Relaxed crystal structures

HgBr2 (Cmc21), relaxed in rev-vdW-DF2:
{"group": "Cmc2_1", "cell": {"a": 4.473, "b": 6.95, "c": 12.463}, "sites": [["Hg", "4a", 0, 0.3396, 0], ["Br", "4a", 0, 0.0684, 0.1335], ["Br", "4a", 0, 0.3888, 0.3669]]}

HgCl (I4/mmm), relaxed in rev-vdW-DF2:
{"group": "I4/mmm", "cell": {"a": 4.496, "c": 11.026}, "sites": [["Hg", "4e", 0, 0, 0.1171], ["Cl", "4e", 0, 0, 0.3403]]}

HgH2 (Cmc21), relaxed in rev-vdW-DF2:
{"group": "Cmc2_1", "cell": {"a": 3.59, "b": 6.407, "c": 9.02}, "sites": [["Hg", "4a", 0, 0.335, 0], ["H", "4a", 0, 0.1719, 0.1434], ["H", "4a", 0, 0.502, 0.3564]]}

HgHCl (P4/nmm), relaxed in rev-vdW-DF2:
{"group": "P4/nmm", "origin": 2, "cell": {"a": 4.591, "c": 6.811}, "sites": [["Hg", "2c", 0.25, 0.25, 0.2127], ["Cl", "2c", 0.25, 0.25, 0.86], ["H", "2c", 0.25, 0.25, 0.4496]]}

HgBrCl (Pnma), relaxed in rev-vdW-DF2:
{"group": "Pnma", "cell": {"a": 12.923, "b": 6.191, "c": 4.47}, "sites": [["Hg", "4c", 0.1228, 0.25, 0.0296], ["Cl", "4c", 0.2663, 0.25, 0.3427], ["Br", "4c", 0.4717, 0.25, 0.8002]]}
